Relaxed structures from a DFT study of an adatom of Au on the Se face on free-standing monolayer WSSe (Janus 2H)

They can include metastable forms and reference structures, such as a clean host or a free molecule. Learned potentials proposed many of the starting structures, and made any amorphous part.

A slab (AuS36Se36W36, charge +1), relaxed in rev-vdW-DF2:
109
Lattice="19.4273 0 0 -9.7137 16.8245 0 0 0 19" pbc="T T F"
Au 17.817 0.944 6.853
Se 0.005 1.873 8.888
Se 3.25 1.872 8.883
Se 6.48 1.871 8.885
Se 9.71 1.871 8.885
Se 12.939 1.872 8.883
Se 16.184 1.873 8.888
Se -1.619 4.683 8.873
Se 1.628 4.683 8.884
Se 4.862 4.677 8.887
Se 8.095 4.675 8.887
Se 11.327 4.677 8.887
Se 14.562 4.683 8.884
Se -3.24 7.482 8.883
Se 0.002 7.482 8.883
Se 3.241 7.48 8.885
Se 6.477 7.477 8.887
Se 9.712 7.477 8.887
Se 12.948 7.48 8.885
Se -4.857 10.282 8.884
Se -1.619 10.283 8.883
Se 1.619 10.282 8.884
Se 4.856 10.278 8.885
Se 8.095 10.275 8.887
Se 11.333 10.278 8.885
Se -6.473 13.082 8.883
Se -3.237 13.085 8.883
Se -0.001 13.085 8.883
Se 3.235 13.082 8.883
Se 6.472 13.074 8.884
Se 9.717 13.074 8.884
Se -8.087 15.885 8.873
Se -4.852 15.889 8.883
Se -1.619 15.89 8.884
Se 1.614 15.889 8.883
Se 4.849 15.885 8.873
Se 8.094 15.883 8.888
W 0.001 -0.001 10.586
W 3.234 0 10.594
W 6.477 0.002 10.6
W 9.712 0.002 10.6
W 12.956 -0.001 10.594
W 16.189 0 10.586
W -1.619 2.805 10.586
W 1.639 2.816 10.604
W 4.861 2.806 10.602
W 8.095 2.806 10.603
W 11.328 2.806 10.602
W 14.551 2.815 10.604
W -3.235 5.605 10.594
W -0.003 5.605 10.594
W 3.242 5.611 10.602
W 6.478 5.609 10.604
W 9.712 5.609 10.604
W 12.948 5.611 10.602
W -1.619 8.414 10.599
W 1.622 8.413 10.6
W 4.859 8.412 10.603
W 8.095 8.41 10.604
W 11.331 8.411 10.603
W 14.568 8.413 10.6
W -3.238 11.216 10.6
W 0 11.216 10.6
W 3.239 11.214 10.6
W 6.475 11.212 10.602
W 9.714 11.212 10.602
W 12.951 11.214 10.6
W -8.096 14.024 10.594
W -4.856 14.02 10.599
W -1.619 14.02 10.599
W 1.618 14.02 10.599
W 4.858 14.024 10.594
W 8.095 13.998 10.604
S 0.002 1.871 12.131
S 3.242 1.872 12.143
S 6.477 1.869 12.144
S 9.712 1.869 12.144
S 12.947 1.872 12.143
S 16.187 1.871 12.131
S -1.619 4.671 12.135
S 1.623 4.676 12.143
S 4.859 4.675 12.145
S 8.095 4.674 12.147
S 11.33 4.675 12.145
S 14.566 4.676 12.143
S -3.237 7.474 12.137
S 0 7.474 12.137
S 3.239 7.479 12.144
S 6.476 7.477 12.147
S 9.713 7.477 12.147
S 12.951 7.479 12.144
S -4.857 10.282 12.141
S -1.619 10.282 12.142
S 1.619 10.282 12.141
S 4.856 10.28 12.144
S 8.095 10.279 12.145
S 11.334 10.28 12.144
S -6.478 13.088 12.137
S -3.238 13.086 12.142
S 0 13.086 12.142
S 3.241 13.088 12.138
S 6.475 13.081 12.143
S 9.714 13.081 12.143
S -8.097 15.891 12.135
S -4.86 15.891 12.137
S -1.619 15.89 12.141
S 1.622 15.891 12.137
S 4.859 15.892 12.135
S 8.095 15.888 12.131

A slab (AuS36Se36W36, net moment 1 μB), relaxed in rev-vdW-DF2:
109
Lattice="19.4273 0 0 -9.7137 16.8245 0 0 0 19" pbc="T T F"
Au 9.714 14.957 6.769
Se -0.006 1.876 8.96
Se 3.236 1.873 8.972
Se 6.472 1.874 8.975
Se 9.708 1.874 8.975
Se 12.944 1.874 8.975
Se 16.18 1.873 8.972
Se -1.626 4.677 8.969
Se 1.614 4.677 8.969
Se 4.853 4.677 8.972
Se 8.09 4.677 8.975
Se 11.326 4.677 8.975
Se 14.563 4.677 8.972
Se -3.244 7.481 8.97
Se -0.006 7.481 8.968
Se 3.233 7.481 8.97
Se 6.471 7.48 8.972
Se 9.708 7.479 8.975
Se 12.945 7.48 8.972
Se -4.863 10.284 8.969
Se -1.625 10.285 8.968
Se 1.613 10.285 8.968
Se 4.852 10.284 8.969
Se 8.091 10.282 8.972
Se 11.325 10.282 8.972
Se -6.479 13.088 8.96
Se -3.243 13.09 8.969
Se -0.006 13.09 8.97
Se 3.232 13.09 8.969
Se 6.468 13.088 8.96
Se 9.708 13.085 8.96
Se -8.097 15.895 8.961
Se -4.86 15.897 8.972
Se -1.624 15.895 8.972
Se 1.612 15.895 8.972
Se 4.849 15.897 8.972
Se 8.086 15.895 8.96
W 3.24 0.008 10.695
W 6.472 0.003 10.689
W 9.708 0.003 10.689
W 12.944 0.003 10.689
W 16.176 0.008 10.695
W 19.422 0.001 10.671
W 1.612 2.805 10.682
W 4.852 2.809 10.689
W 8.089 2.808 10.69
W 11.326 2.808 10.69
W 14.564 2.809 10.689
W 17.804 2.805 10.682
W -0.006 5.612 10.683
W 3.232 5.612 10.685
W 6.47 5.612 10.689
W 9.708 5.611 10.69
W 12.946 5.612 10.689
W 16.183 5.612 10.685
W -1.625 8.416 10.683
W 1.613 8.416 10.683
W 4.851 8.416 10.685
W 8.088 8.414 10.689
W 11.328 8.414 10.689
W 14.565 8.416 10.685
W -3.244 11.22 10.683
W -0.006 11.22 10.683
W 3.232 11.22 10.683
W 6.472 11.222 10.682
W 9.708 11.211 10.695
W 12.944 11.222 10.682
W -4.865 14.024 10.682
W -1.625 14.024 10.685
W 1.613 14.024 10.685
W 4.854 14.024 10.682
W 8.091 14.025 10.671
W 11.324 14.025 10.671
S -0.006 1.867 12.22
S 3.231 1.876 12.231
S 6.47 1.873 12.231
S 9.708 1.872 12.231
S 12.946 1.873 12.231
S 16.184 1.876 12.23
S -1.623 4.675 12.224
S 1.612 4.675 12.224
S 4.85 4.679 12.229
S 8.088 4.677 12.231
S 11.328 4.677 12.231
S 14.566 4.679 12.229
S -3.243 7.482 12.226
S -0.006 7.481 12.225
S 3.231 7.482 12.226
S 6.468 7.481 12.229
S 9.708 7.481 12.231
S 12.948 7.481 12.229
S -4.864 10.287 12.224
S -1.625 10.285 12.225
S 1.613 10.285 12.225
S 4.852 10.288 12.224
S 8.086 10.284 12.231
S 11.33 10.284 12.231
S -6.487 13.092 12.22
S -3.246 13.089 12.224
S -0.006 13.088 12.226
S 3.235 13.089 12.224
S 6.475 13.092 12.22
S 9.708 13.093 12.22
S -8.104 15.892 12.22
S -4.86 15.891 12.231
S -1.624 15.891 12.229
S 1.612 15.891 12.229
S 4.849 15.891 12.23
S 8.092 15.892 12.22

A slab (AuS36Se36W36, charge -1), relaxed in rev-vdW-DF2:
109
Lattice="19.4273 0 0 -9.7137 16.8245 0 0 0 19" pbc="T T F"
Au 17.807 0.932 6.694
Se 0.002 1.87 8.988
Se 3.232 1.876 9.044
Se 6.475 1.871 9.047
Se 9.715 1.871 9.047
Se 12.957 1.876 9.044
Se 16.188 1.871 8.989
Se -1.619 4.676 9.017
Se 1.622 4.665 9.044
Se 14.568 4.665 9.045
Se -3.239 7.475 9.04
Se 0.001 7.475 9.04
Se 3.239 7.475 9.047
Se 12.95 7.475 9.047
Se -4.859 10.281 9.043
Se -1.619 10.281 9.039
Se 1.621 10.28 9.042
Se 4.86 10.282 9.047
Se 11.33 10.282 9.047
Se -6.479 13.086 9.04
Se -3.238 13.086 9.039
Se 0 13.086 9.039
Se 3.241 13.086 9.039
Se 6.485 13.088 9.044
Se 9.705 13.087 9.044
Se -8.092 15.888 9.017
Se -4.858 15.892 9.04
Se -1.619 15.892 9.042
Se 1.621 15.892 9.039
Se 4.854 15.888 9.018
Se 8.095 15.888 8.988
Se 4.857 4.673 9.052
Se 8.095 4.675 9.052
Se 11.333 4.673 9.052
Se 6.477 7.477 9.052
Se 9.713 7.477 9.052
Se 8.095 10.282 9.052
W 3.234 0.002 10.749
W 12.956 0.002 10.749
W 16.202 0.007 10.714
W 19.415 0.007 10.714
W 17.809 2.789 10.714
W 0 5.603 10.749
W 16.19 5.603 10.75
W 4.861 14.023 10.75
W 11.329 14.023 10.75
W 6.475 -0.001 10.757
W 9.715 -0.002 10.757
W 1.616 2.802 10.772
W 4.856 2.802 10.763
W 8.095 2.802 10.763
W 11.334 2.802 10.763
W 14.574 2.802 10.772
W 3.236 5.609 10.763
W 6.476 5.608 10.766
W 9.714 5.608 10.766
W 12.954 5.609 10.764
W -4.855 8.412 10.758
W -1.619 8.412 10.752
W 1.618 8.412 10.757
W 4.855 8.413 10.763
W 8.095 8.413 10.766
W 11.334 8.413 10.763
W -6.475 11.218 10.757
W -3.237 11.216 10.754
W 0 11.216 10.754
W 3.237 11.218 10.757
W 6.474 11.218 10.764
W 9.715 11.218 10.764
W -4.857 14.02 10.752
W -1.619 14.02 10.754
W 1.619 14.02 10.752
W 8.095 14.025 10.772
S -0.016 1.86 12.28
S 3.236 1.863 12.301
S 6.475 1.865 12.302
S 9.715 1.865 12.302
S 12.954 1.863 12.301
S 16.206 1.86 12.28
S -1.619 4.653 12.276
S 1.612 4.675 12.301
S 4.854 4.672 12.304
S 8.095 4.671 12.306
S 11.335 4.672 12.305
S 14.577 4.675 12.302
S -3.234 7.472 12.293
S -0.004 7.472 12.293
S 3.234 7.479 12.302
S 6.474 7.479 12.306
S 9.716 7.479 12.306
S 12.956 7.479 12.303
S -4.854 10.283 12.297
S -1.619 10.281 12.295
S 1.617 10.283 12.297
S 4.853 10.284 12.303
S 8.095 10.285 12.305
S 11.336 10.284 12.303
S -6.478 13.092 12.293
S -3.238 13.086 12.294
S 0.001 13.086 12.294
S 3.24 13.092 12.293
S 6.471 13.091 12.302
S 9.718 13.091 12.302
S -8.112 15.9 12.276
S -4.863 15.889 12.293
S -1.619 15.887 12.297
S 1.626 15.889 12.293
S 4.874 15.9 12.276
S 8.095 15.909 12.281
